Relaxed crystal structures

TiF2 (Pnma), relaxed in r2SCAN:
{"group": "Pnma", "cell": {"a": 10.442, "b": 3.355, "c": 4.776}, "sites": [["Ti", "4c", 0.866, 0.25, 0.0033], ["F", "4c", 0.2169, 0.25, 0.7847], ["F", "4c", 0.0453, 0.25, 0.2042]]}

ScF2 (P21/c), relaxed in r2SCAN:
{"group": "P2_1/c", "cell": {"a": 3.403, "b": 10.035, "c": 5.731, "beta": 122.68}, "sites": [["Sc", "4e", 0.1646, 0.121, 0.4957], ["F", "4e", 0.1424, 0.7187, 0.8015], ["F", "4e", 0.4414, 0.0535, 0.2558]]}

AmF2 (Pnma), relaxed in r2SCAN:
{"group": "Pnma", "cell": {"a": 6.339, "b": 3.877, "c": 7.486}, "sites": [["Am", "4c", 0.2495, 0.25, 0.1191], ["F", "4c", 0.3599, 0.25, 0.4337], ["F", "4c", 0.4703, 0.25, 0.835]]}

VF2 (Pnma), relaxed in r2SCAN:
{"group": "Pnma", "cell": {"a": 9.91, "b": 3.258, "c": 4.701}, "sites": [["V", "4c", 0.8703, 0.25, -0.0929], ["F", "4c", 0.2373, 0.25, 0.9311], ["F", "4c", 0.0149, 0.25, 0.2323]]}

BeF2 (Cmcm), relaxed in r2SCAN:
{"group": "Cmcm", "cell": {"a": 2.681, "b": 9.17, "c": 5.019}, "sites": [["Be", "4c", 0, 0.0984, 0.25], ["F", "4a", 0, 0, 0], ["F", "4c", 0, 0.6867, 0.25]]}
